Relaxed crystal structures

BaPbTi2O6 (I4mm), relaxed in r2SCAN:
{"group": "I4mm", "cell": {"a": 5.549, "c": 8.456}, "sites": [["Ba", "2a", 0, 0, 0], ["Pb", "2a", 0, 0, 0.5342], ["Ti", "4b", 0, 0.5, 0.2585], ["O", "4b", 0, 0.5, 0.4685], ["O", "8c", 0.2554, 0.2554, 0.2241]]}

BaPbTi2O6 (Amm2), relaxed in r2SCAN:
{"group": "Amm2", "cell": {"a": 7.856, "b": 5.671, "c": 5.752}, "sites": [["Ba", "2a", 0, 0, 0], ["Pb", "2b", 0.5, 0, 0.0457], ["Ti", "4c", 0.2525, 0, 0.5183], ["O", "2a", 0, 0, 0.4836], ["O", "2b", 0.5, 0, 0.4653], ["O", "8f", 0.2527, 0.2528, 0.2256]]}

BaTi2SnO6 (R3m), relaxed in r2SCAN:
{"group": "R3m", "cell": {"a": 5.636, "c": 14.037}, "sites": [["Ba", "3a", 0, 0, 0], ["Sn", "3a", 0, 0, 0.5284], ["Ti", "3a", 0, 0, 0.2483], ["Ti", "3a", 0, 0, 0.7573], ["O", "9b", 0.5047, 0.4953, 0.9779], ["O", "9b", 0.4979, 0.5021, 0.4875]]}

TlBa2BiTi4O12 (Amm2), relaxed in r2SCAN:
{"group": "Amm2", "cell": {"a": 7.74, "b": 7.872, "c": 8.92}, "sites": [["Tl", "2a", 0, 0, 0], ["Ba", "2b", 0.5, 0, 0.0065], ["Ba", "2b", 0.5, 0, 0.4988], ["Bi", "2a", 0, 0, 0.4284], ["Ti", "8f", 0.2509, 0.2401, 0.7427], ["O", "4c", 0.2394, 0, 0.2901], ["O", "4c", 0.2572, 0, 0.7778], ["O", "4d", 0, 0.2401, 0.293], ["O", "4e", 0.5, 0.2427, 0.2774], ["O", "8f", 0.2548, 0.244, 0.547]]}

TlBa2LaTi4O12 (Amm2), relaxed in r2SCAN:
{"group": "Amm2", "cell": {"a": 7.845, "b": 7.885, "c": 8.324}, "sites": [["Tl", "2a", 0, 0, 0.0125], ["Ba", "2b", 0.5, 0, 0.017], ["Ba", "2b", 0.5, 0, 0.5149], ["La", "2a", 0, 0, 0.4827], ["Ti", "8f", 0.2469, 0.2462, 0.7554], ["O", "4c", 0.2464, 0, 0.2884], ["O", "4c", 0.2487, 0, 0.7777], ["O", "4d", 0, 0.2423, 0.2897], ["O", "4e", 0.5, 0.2496, 0.2775], ["O", "8f", 0.2443, 0.2377, 0.539]]}

Ba3Pb3Ti5GeO18 (Cm), relaxed in r2SCAN:
{"group": "Cm", "cell": {"a": 10.259, "b": 5.486, "c": 14.003, "beta": 84.06}, "sites": [["Ba", "2a", 0, 0, 0.998], ["Pb", "2a", 0.3588, 0, 0.174], ["Ba", "2a", 0.6656, 0, 0.3321], ["Pb", "2a", 0.0196, 0, 0.511], ["Ba", "2a", 0.3259, 0, 0.6668], ["Pb", "2a", 0.6832, 0, 0.8475], ["Ti", "2a", 0.6721, 0, 0.0842], ["Ti", "2a", 0.0056, 0, 0.2526], ["Ti", "2a", 0.3364, 0, 0.4185], ["Ti", "2a", 0.667, 0, 0.5862], ["Ti", "2a", -0.0035, 0, 0.7521], ["Ge", "2a", 0.3427, 0, 0.9204], ["O", "2a", 0.4819, 0, 0.9871], ["O", "4b", 0.2369, 0.246, 0.9855], ["O", "2a", 0.808, 0, 0.1517], ["O", "4b", 0.5641, 0.2443, 0.1571], ["O", "2a", 0.1412, 0, 0.3205], ["O", "4b", 0.8981, 0.2545, 0.3204], ["O", "2a", 0.472, 0, 0.4866], ["O", "4b", 0.2255, 0.2453, 0.4914], ["O", "2a", 0.8022, 0, 0.6555], ["O", "4b", 0.5584, 0.2556, 0.6541], ["O", "2a", 0.1315, 0, 0.818], ["O", "4b", 0.8891, 0.2547, 0.8274]]}

Ba3Pb3Ti5SnO18 (Cm), relaxed in r2SCAN:
{"group": "Cm", "cell": {"a": 9.99, "b": 5.617, "c": 13.958, "beta": 87.72}, "sites": [["Ba", "2a", 0, 0, 0.998], ["Pb", "2a", 0.3583, 0, 0.174], ["Ba", "2a", 0.674, 0, 0.3287], ["Pb", "2a", 0.032, 0, 0.5054], ["Ba", "2a", 0.3444, 0, 0.6576], ["Pb", "2a", 0.6697, 0, 0.8476], ["Ti", "2a", 0.6711, 0, 0.0832], ["Ti", "2a", 0.0101, 0, 0.2486], ["Ti", "2a", 0.3465, 0, 0.4146], ["Ti", "2a", 0.6842, 0, 0.5817], ["Ti", "2a", 0.0123, 0, 0.7462], ["Sn", "2a", 0.3356, 0, 0.9081], ["O", "2a", 0.5024, 0, 0.9849], ["O", "4b", 0.241, 0.2623, 0.9851], ["O", "2a", 0.8192, 0, 0.1532], ["O", "4b", 0.5721, 0.2456, 0.1562], ["O", "2a", 0.156, 0, 0.3186], ["O", "4b", 0.9106, 0.2562, 0.3175], ["O", "2a", 0.4919, 0, 0.4848], ["O", "4b", 0.2442, 0.2445, 0.4875], ["O", "2a", 0.8328, 0, 0.6492], ["O", "4b", 0.5846, 0.2555, 0.6498], ["O", "2a", 0.1647, 0, 0.8188], ["O", "4b", 0.9193, 0.2427, 0.8172]]}

Ba2PbTi4SnO12 (Pmm2), relaxed in r2SCAN:
{"group": "Pmm2", "cell": {"a": 7.821, "b": 5.678, "c": 5.801}, "sites": [["Ba", "1a", 0, 0, 0], ["Ba", "1b", 0, 0.5, 0.505], ["Pb", "1c", 0.5, 0, 0.0534], ["Sn", "1d", 0.5, 0.5, 0.5862], ["Ti", "2e", 0.2541, 0, 0.5205], ["Ti", "2f", 0.2501, 0.5, 0.0265], ["O", "1a", 0, 0, 0.491], ["O", "1b", 0, 0.5, 0.9798], ["O", "1c", 0.5, 0, 0.4617], ["O", "1d", 0.5, 0.5, 0.9603], ["O", "4i", 0.2483, 0.2513, 0.2246], ["O", "4i", 0.2578, 0.2483, 0.7251]]}

BaPbTi2O6 (R3m), relaxed in r2SCAN:
{"group": "R3m", "cell": {"a": 5.635, "c": 13.948}, "sites": [["Ba", "3a", 0, 0, 0], ["Pb", "3a", 0, 0, 0.5141], ["Ti", "3a", 0, 0, 0.2535], ["Ti", "3a", 0, 0, 0.7562], ["O", "9b", 0.5011, 0.4989, 0.9858], ["O", "9b", 0.4976, 0.5024, 0.4902]]}

BaPbTi2O6 (P3m1), relaxed in r2SCAN:
{"group": "P3m1", "cell": {"a": 5.632, "c": 13.9}, "sites": [["Ba", "1a", 0, 0, 0], ["Ba", "1c", "2/3", "1/3", 0.1686], ["Ba", "1b", "1/3", "2/3", 0.3373], ["Pb", "1a", 0, 0, 0.5146], ["Pb", "1c", "2/3", "1/3", 0.6783], ["Pb", "1b", "1/3", "2/3", 0.8459], ["Ti", "1b", "1/3", "2/3", 0.0919], ["Ti", "1a", 0, 0, 0.2622], ["Ti", "1c", "2/3", "1/3", 0.4283], ["Ti", "1b", "1/3", "2/3", 0.5895], ["Ti", "1a", 0, 0, 0.7525], ["Ti", "1c", "2/3", "1/3", 0.9189], ["O", "3d", 0.5007, 0.4993, 0.9881], ["O", "3d", 0.1693, 0.8307, 0.1587], ["O", "3d", 0.8344, 0.1656, 0.3272], ["O", "3d", 0.501, 0.499, 0.4953], ["O", "3d", 0.1654, 0.8346, 0.6577], ["O", "3d", 0.8338, 0.1662, 0.8231]]}

Ba2AgBiTi4O12 (Amm2), relaxed in r2SCAN:
{"group": "Amm2", "cell": {"a": 7.764, "b": 7.858, "c": 8.411}, "sites": [["Ag", "2a", 0, 0, 0], ["Ba", "2b", 0.5, 0, 0.022], ["Ba", "2b", 0.5, 0, 0.5171], ["Bi", "2a", 0, 0, 0.453], ["Ti", "8f", 0.2466, 0.2422, 0.7575], ["O", "4c", 0.2365, 0, 0.301], ["O", "4c", 0.2541, 0, 0.7824], ["O", "4d", 0, 0.2425, 0.3059], ["O", "4e", 0.5, 0.2429, 0.2831], ["O", "8f", 0.2458, 0.2484, 0.0472]]}

Ba2Pb2Ti3O10 (Fmm2), relaxed in r2SCAN:
{"group": "Fmm2", "cell": {"a": 28.843, "b": 5.655, "c": 5.716}, "sites": [["Ba", "8d", 0.0686, 0, 0], ["Pb", "8d", 0.2027, 0, 0.055], ["Ti", "4a", 0, 0, 0.5132], ["Ti", "8d", 0.1392, 0, 0.5175], ["O", "8c", 0, 0.2547, 0.2316], ["O", "8d", 0.069, 0, 0.4856], ["O", "16e", 0.1386, 0.2504, 0.2286], ["O", "8d", 0.2051, 0, 0.4653]]}
